Relaxed crystal structures

LuCoO3 (Pnma), relaxed in PBE:
{"group": "Pnma", "cell": {"a": 5.478, "b": 7.331, "c": 5.084}, "sites": [["Lu", "4c", 0.0794, 0.25, 0.4758], ["Co", "4a", 0, 0, 0], ["O", "4c", 0.4642, 0.25, 0.6127], ["O", "8d", 0.1955, 0.5551, 0.6874]]}

LuVO4 (I41/amd), relaxed in PBE:
{"group": "I4_1/amd", "origin": 2, "cell": {"a": 7.093, "c": 6.256}, "sites": [["Lu", "4a", 0, 0.75, 0.125], ["V", "4b", 0, 0.25, 0.375], ["O", "16h", 0, 0.4366, 0.1998]]}

Lu2Si2O7 (C2/m), relaxed in PBE:
{"group": "C2/m", "cell": {"a": 6.808, "b": 8.928, "c": 4.775, "beta": 102.21}, "sites": [["Lu", "4g", 0, 0.3084, 0], ["Si", "4i", 0.2195, 0, 0.4099], ["O", "2c", 0, 0, 0.5], ["O", "4i", 0.3847, 0, 0.7144], ["O", "8j", 0.2352, 0.1514, 0.2183]]}

Lu2O2Te (I4/mmm), relaxed in PBE:
{"group": "I4/mmm", "cell": {"a": 3.872, "c": 12.308}, "sites": [["Lu", "4e", 0, 0, 0.3367], ["O", "4d", 0, 0.5, 0.25], ["Te", "2a", 0, 0, 0]]}

Lu2Mo3O12 (R32), relaxed in PBE:
{"group": "R32", "cell": {"a": 9.497, "c": 13.918}, "sites": [["Lu", "6c", 0, 0, 0.2002], ["Mo", "9d", 0.2757, 0, 0], ["O", "18f", 0.1331, -0.0707, 0.0956], ["O", "18f", 0.4632, 0.164, 0.0413]]}

Lu2W3O12 (R32), relaxed in PBE:
{"group": "R32", "cell": {"a": 9.524, "c": 13.967}, "sites": [["Lu", "6c", 0, 0, 0.2005], ["W", "9d", 0.2749, 0, 0], ["O", "18f", 0.1314, -0.0719, 0.0959], ["O", "18f", 0.4631, 0.1644, 0.0417]]}

LuOTe (I4/mmm), relaxed in PBE:
{"group": "I4/mmm", "cell": {"a": 3.958, "c": 16.58}, "sites": [["Lu", "4e", 0, 0, 0.3144], ["O", "4d", 0, 0.5, 0.25], ["Te", "4e", 0, 0, 0.0829]]}

Lu2W3O12 (P-4m2), relaxed in PBE:
{"group": "P-4m2", "cell": {"a": 6.621, "c": 9.329}, "sites": [["Lu", "2g", 0, 0.5, 0.2329], ["W", "1a", 0, 0, 0], ["W", "1b", 0.5, 0.5, 0], ["W", "1d", 0, 0, 0.5], ["O", "4j", 0, 0.2197, 0.1086], ["O", "4k", 0.2904, 0.5, 0.1202], ["O", "4j", 0, 0.2316, 0.3982]]}

Lu2W3O12 (P-4), relaxed in PBE:
{"group": "P-4", "cell": {"a": 6.223, "c": 9.387}, "sites": [["Lu", "2g", 0, 0.5, 0.2263], ["W", "1a", 0, 0, 0], ["W", "1c", 0.5, 0.5, 0], ["W", "1b", 0, 0, 0.5], ["O", "4h", 0.1097, 0.2053, 0.1114], ["O", "4h", 0.2973, 0.5994, 0.1182], ["O", "4h", -0.0198, 0.2411, 0.3957]]}
